Relaxed structures: P63/mmc MnTe(0001) on Cmce P(010)

8 cells of MnTe(0001) on 8 of P(010), with [4-510] along [30-1]; the film is strained by +3.8% and −3.1% in the plane and −0.1% along its normal. The learned potential PET-MAD placed the film on the substrate, for up to three pairs of terminations. DFT then relaxed up to 6 Å on each side of the interface, with the rest of the substrate held and the rest of the film rigid, and the same atoms of each slab alone.

The interface (56 Mn, 160 P and 56 Te atoms), relaxed in r2SCAN+rVV10:
272
Lattice="-9.8614 -4.4837 0 6.5743 -8.9673 0 0 0 64" pbc="T T F"
P -3.295 -13.015 6.727
P -1.651 -11.558 6.734
P -6.582 -8.531 6.727
P -3.295 -8.531 6.727
P -0.008 -8.531 6.727
P 3.279 -8.531 6.727
P -4.939 -7.075 6.734
P -1.651 -7.075 6.734
P 1.636 -7.075 6.734
P 4.923 -7.075 6.734
P -6.582 -4.047 6.727
P -3.295 -4.047 6.727
P -0.008 -4.047 6.727
P -4.939 -2.591 6.734
P -1.651 -2.591 6.734
P 1.636 -2.591 6.734
P -4.938 -10.777 8.824
P -1.651 -10.777 8.824
P 1.636 -10.777 8.824
P -3.296 -9.314 8.819
P -0.009 -9.314 8.819
P 3.278 -9.314 8.819
P -8.225 -6.293 8.824
P -4.938 -6.293 8.824
P -1.651 -6.293 8.824
P 1.636 -6.293 8.824
P -6.583 -4.83 8.819
P -3.296 -4.83 8.819
P -0.009 -4.83 8.819
P 3.278 -4.83 8.819
P -1.651 -1.809 8.824
P -0.009 -0.346 8.819
P -3.287 -11.596 12.039
P 0 -11.596 12.039
P -4.931 -8.58 12.039
P -1.644 -8.58 12.039
P 1.644 -8.58 12.039
P 4.931 -8.58 12.039
P -6.574 -7.112 12.039
P -3.287 -7.112 12.039
P 0 -7.112 12.039
P 3.287 -7.112 12.039
P -8.218 -4.097 12.039
P -4.931 -4.097 12.039
P -1.644 -4.097 12.039
P 1.644 -4.097 12.039
P -3.287 -2.629 12.039
P 0 -2.629 12.039
P -3.287 -10.822 14.15
P 0 -10.822 14.15
P -4.931 -9.354 14.15
P -1.644 -9.354 14.15
P 1.644 -9.354 14.15
P 4.931 -9.354 14.15
P -6.574 -6.339 14.15
P -3.287 -6.339 14.15
P 0 -6.339 14.15
P 3.287 -6.339 14.15
P -8.218 -4.871 14.15
P -4.931 -4.871 14.15
P -1.644 -4.871 14.15
P 1.644 -4.871 14.15
P -3.287 -1.855 14.15
P 0 -1.855 14.15
P -3.287 -13.064 17.369
P -1.644 -11.596 17.369
P -6.574 -8.58 17.369
P -3.287 -8.58 17.369
P 0 -8.58 17.369
P 3.287 -8.58 17.369
P -4.931 -7.112 17.369
P -1.644 -7.112 17.369
P 1.644 -7.112 17.369
P 4.931 -7.112 17.369
P -6.574 -4.097 17.369
P -3.287 -4.097 17.369
P 0 -4.097 17.369
P -4.931 -2.629 17.369
P -1.644 -2.629 17.369
P 1.644 -2.629 17.369
P -4.931 -10.822 19.48
P -1.644 -10.822 19.48
P 1.644 -10.822 19.48
P -3.287 -9.354 19.48
P 0 -9.354 19.48
P 3.287 -9.354 19.48
P -8.218 -6.339 19.48
P -4.931 -6.339 19.48
P -1.644 -6.339 19.48
P 1.644 -6.339 19.48
P -6.574 -4.871 19.48
P -3.287 -4.871 19.48
P 0 -4.871 19.48
P 3.287 -4.871 19.48
P -1.644 -1.855 19.48
P 0 -0.387 19.48
P -3.287 -11.596 22.699
P 0 -11.596 22.699
P -4.931 -8.58 22.699
P -1.644 -8.58 22.699
P 1.644 -8.58 22.699
P 4.931 -8.58 22.699
P -6.574 -7.112 22.699
P -3.287 -7.112 22.699
P 0 -7.112 22.699
P 3.287 -7.112 22.699
P -8.218 -4.097 22.699
P -4.931 -4.097 22.699
P -1.644 -4.097 22.699
P 1.644 -4.097 22.699
P -3.287 -2.629 22.699
P 0 -2.629 22.699
P -3.287 -10.822 24.81
P 0 -10.822 24.81
P -4.931 -9.354 24.81
P -1.644 -9.354 24.81
P 1.644 -9.354 24.81
P 4.931 -9.354 24.81
P -6.574 -6.339 24.81
P -3.287 -6.339 24.81
P 0 -6.339 24.81
P 3.287 -6.339 24.81
P -8.218 -4.871 24.81
P -4.931 -4.871 24.81
P -1.644 -4.871 24.81
P 1.644 -4.871 24.81
P -3.287 -1.855 24.81
P 0 -1.855 24.81
P -3.299 -13.154 28.114
P -1.667 -11.664 28.091
P -3.288 -8.665 28.136
P -0.008 -8.661 28.132
P 3.277 -8.656 28.116
P -6.577 -8.647 28.083
P -4.927 -7.184 28.123
P -1.647 -7.186 28.138
P 1.632 -7.183 28.083
P 4.926 -7.189 28.09
P -6.591 -4.16 28.079
P -3.304 -4.166 28.081
P -0.009 -4.166 28.106
P -4.946 -2.684 28.073
P -1.658 -2.696 28.096
P 1.639 -2.694 28.112
P -4.954 -10.893 30.194
P -1.642 -10.926 30.22
P 1.643 -10.917 30.204
P -3.285 -9.449 30.245
P -0.001 -9.448 30.245
P 3.274 -9.434 30.232
P -8.232 -6.399 30.229
P -4.944 -6.399 30.237
P -1.669 -6.4 30.248
P 1.628 -6.41 30.192
P -6.586 -4.929 30.196
P -3.311 -4.919 30.2
P -0.015 -4.937 30.217
P 3.27 -4.928 30.196
P -1.665 -1.95 30.226
P -0.032 -0.466 30.239
Te -3.593 -11.212 33.618
Te 2.142 -5.612 33.637
Te -1.951 -4.443 33.602
Te -6.071 -3.286 33.577
Mn -1.778 -12.71 35.05
Mn -4.288 -4.811 35.005
Mn 3.959 -7.119 35.061
Mn -0.187 -5.972 35.056
Mn 1.08 -10.564 35.543
Mn -3.025 -9.461 35.534
Mn 2.721 -3.85 35.537
Mn -1.385 -2.723 35.543
Te -6.507 -5.909 36.646
Te 5.82 -9.277 36.677
Te 1.715 -8.16 36.694
Te -2.397 -7.042 36.672
Te -1.19 -10.89 37.111
Te -5.299 -9.764 37.105
Te 0.452 -4.161 37.111
Te -3.659 -3.047 37.105
Mn -4.192 -5.439 38.449
Mn 4.025 -7.671 38.466
Mn -0.086 -6.557 38.458
Mn -8.3 -4.312 38.462
Mn 1.185 -10.293 38.614
Mn -2.923 -9.173 38.612
Mn -7.034 -8.049 38.61
Mn -1.285 -2.443 38.612
Te -3.49 -11.508 40.187
Te 3.496 -9.826 40.187
Te -0.613 -8.706 40.187
Te -4.722 -7.585 40.187
Te 2.263 -5.903 40.187
Te -1.846 -4.782 40.187
Te -5.955 -3.662 40.187
Te 1.03 -1.98 40.187
Mn 1.167 -10.363 41.827
Mn -2.942 -9.242 41.827
Mn -7.051 -8.121 41.827
Mn 4.043 -7.56 41.827
Mn -0.066 -6.439 41.827
Mn -4.175 -5.318 41.827
Mn -8.284 -4.197 41.827
Mn -1.299 -2.516 41.827
Te -1.161 -10.903 43.468
Te -5.27 -9.782 43.468
Te 5.824 -9.222 43.468
Te 1.715 -8.101 43.468
Te -2.394 -6.98 43.468
Te -6.503 -5.859 43.468
Te 0.482 -4.178 43.468
Te -3.627 -3.057 43.468
Mn 1.167 -10.367 45.108
Mn -2.941 -9.246 45.108
Mn -7.05 -8.125 45.108
Mn 4.044 -7.564 45.108
Mn -0.065 -6.443 45.108
Mn -4.174 -5.322 45.108
Mn -8.283 -4.202 45.108
Mn -1.298 -2.52 45.108
Te -3.49 -11.508 46.749
Te 3.496 -9.826 46.749
Te -0.613 -8.706 46.749
Te -4.722 -7.585 46.749
Te 2.263 -5.903 46.749
Te -1.846 -4.782 46.749
Te -5.955 -3.662 46.749
Te 1.03 -1.98 46.749
Mn 1.167 -10.363 48.39
Mn -2.942 -9.242 48.39
Mn -7.051 -8.121 48.39
Mn 4.043 -7.56 48.39
Mn -0.066 -6.439 48.39
Mn -4.175 -5.318 48.39
Mn -8.284 -4.197 48.39
Mn -1.299 -2.516 48.39
Te -1.161 -10.903 50.031
Te -5.27 -9.782 50.031
Te 5.824 -9.222 50.031
Te 1.715 -8.101 50.031
Te -2.394 -6.98 50.031
Te -6.503 -5.859 50.031
Te 0.482 -4.178 50.031
Te -3.627 -3.057 50.031
Mn 4.02 -7.655 51.696
Mn -0.089 -6.534 51.696
Mn -4.198 -5.413 51.696
Mn -8.306 -4.292 51.696
Mn 1.189 -10.232 51.848
Mn -2.92 -9.112 51.848
Mn -7.029 -7.991 51.848
Mn -1.277 -2.386 51.848
Te -3.477 -11.498 53.257
Te 2.276 -5.894 53.257
Te -1.833 -4.773 53.257
Te -5.942 -3.652 53.257
Te 3.492 -9.767 53.753
Te -0.616 -8.646 53.753
Te -4.725 -7.525 53.753
Te 1.027 -1.92 53.753
Mn 4.113 -7.286 54.954
Mn 0.004 -6.165 54.954
Mn -4.105 -5.044 54.954
Mn -8.214 -3.923 54.954
Mn 1.126 -10.819 55.455
Mn -2.983 -9.698 55.455
Mn 2.77 -4.094 55.455
Mn -1.339 -2.973 55.455
Te -1.176 -11.183 56.976
Te -5.285 -10.062 56.976
Te 0.467 -4.458 56.976
Te -3.642 -3.337 56.976

The strained slab of P63/mmc MnTe(0001) alone (56 Mn and 56 Te atoms), relaxed in r2SCAN+rVV10:
112
Lattice="-9.8614 -4.4837 0 6.5743 -8.9673 0 0 0 38.4" pbc="T T F"
Te -3.588 -11.172 7.598
Te 2.159 -5.57 7.597
Te -1.949 -4.427 7.59
Te -6.053 -3.296 7.585
Mn -1.784 -12.662 9.037
Mn 3.96 -7.061 9.04
Mn -0.16 -5.928 9.032
Mn -4.266 -4.8 9.025
Mn 1.064 -10.582 9.571
Mn -3.045 -9.471 9.568
Mn 2.704 -3.867 9.565
Mn -1.404 -2.739 9.57
Te 5.822 -9.283 10.714
Te 1.715 -8.162 10.718
Te -2.395 -7.043 10.708
Te -6.506 -5.92 10.698
Te -1.209 -10.902 11.167
Te -5.319 -9.779 11.166
Te 0.432 -4.176 11.166
Te -3.677 -3.057 11.166
Mn 4.018 -7.695 12.512
Mn -0.092 -6.577 12.508
Mn -4.2 -5.458 12.505
Mn -8.309 -4.334 12.511
Mn 1.166 -10.286 12.682
Mn -2.943 -9.166 12.681
Mn -7.053 -8.044 12.679
Mn -1.301 -2.439 12.681
Te -3.516 -11.495 14.284
Te 3.469 -9.814 14.284
Te -0.64 -8.693 14.284
Te -4.749 -7.572 14.284
Te 2.236 -5.891 14.284
Te -1.873 -4.77 14.284
Te -5.981 -3.649 14.284
Te 1.004 -1.968 14.284
Mn 1.14 -10.35 15.925
Mn -2.969 -9.229 15.925
Mn -7.078 -8.108 15.925
Mn 4.016 -7.548 15.925
Mn -0.093 -6.427 15.925
Mn -4.201 -5.306 15.925
Mn -8.31 -4.185 15.925
Mn -1.325 -2.504 15.925
Te -1.188 -10.891 17.566
Te -5.297 -9.77 17.566
Te 5.797 -9.209 17.566
Te 1.688 -8.088 17.566
Te -2.421 -6.968 17.566
Te -6.53 -5.847 17.566
Te 0.456 -4.165 17.566
Te -3.653 -3.044 17.566
Mn 1.141 -10.354 19.205
Mn -2.968 -9.233 19.205
Mn -7.077 -8.112 19.205
Mn 4.017 -7.552 19.205
Mn -0.092 -6.431 19.205
Mn -4.201 -5.31 19.205
Mn -8.31 -4.189 19.205
Mn -1.324 -2.508 19.205
Te -3.516 -11.495 20.847
Te 3.469 -9.814 20.847
Te -0.64 -8.693 20.847
Te -4.749 -7.572 20.847
Te 2.236 -5.891 20.847
Te -1.873 -4.77 20.847
Te -5.981 -3.649 20.847
Te 1.004 -1.968 20.847
Mn 1.14 -10.35 22.487
Mn -2.969 -9.229 22.487
Mn -7.078 -8.108 22.487
Mn 4.016 -7.548 22.487
Mn -0.093 -6.427 22.487
Mn -4.201 -5.306 22.487
Mn -8.31 -4.185 22.487
Mn -1.325 -2.504 22.487
Te -1.188 -10.891 24.128
Te -5.297 -9.77 24.128
Te 5.797 -9.209 24.128
Te 1.688 -8.088 24.128
Te -2.421 -6.968 24.128
Te -6.53 -5.847 24.128
Te 0.456 -4.165 24.128
Te -3.653 -3.044 24.128
Mn 3.994 -7.642 25.793
Mn -0.115 -6.521 25.793
Mn -4.224 -5.401 25.793
Mn -8.333 -4.28 25.793
Mn 1.162 -10.22 25.946
Mn -2.947 -9.099 25.946
Mn -7.056 -7.978 25.946
Mn -1.303 -2.374 25.946
Te -3.504 -11.486 27.355
Te 2.249 -5.881 27.355
Te -1.86 -4.76 27.355
Te -5.969 -3.639 27.355
Te 3.466 -9.754 27.85
Te -0.643 -8.633 27.85
Te -4.752 -7.512 27.85
Te 1 -1.908 27.85
Mn 4.086 -7.274 29.052
Mn -0.023 -6.153 29.052
Mn -4.132 -5.032 29.052
Mn -8.241 -3.911 29.052
Mn 1.099 -10.807 29.552
Mn -3.009 -9.686 29.552
Mn 2.743 -4.081 29.552
Mn -1.366 -2.96 29.552
Te -1.203 -11.171 31.074
Te -5.312 -10.05 31.074
Te 0.441 -4.445 31.074
Te -3.668 -3.324 31.074
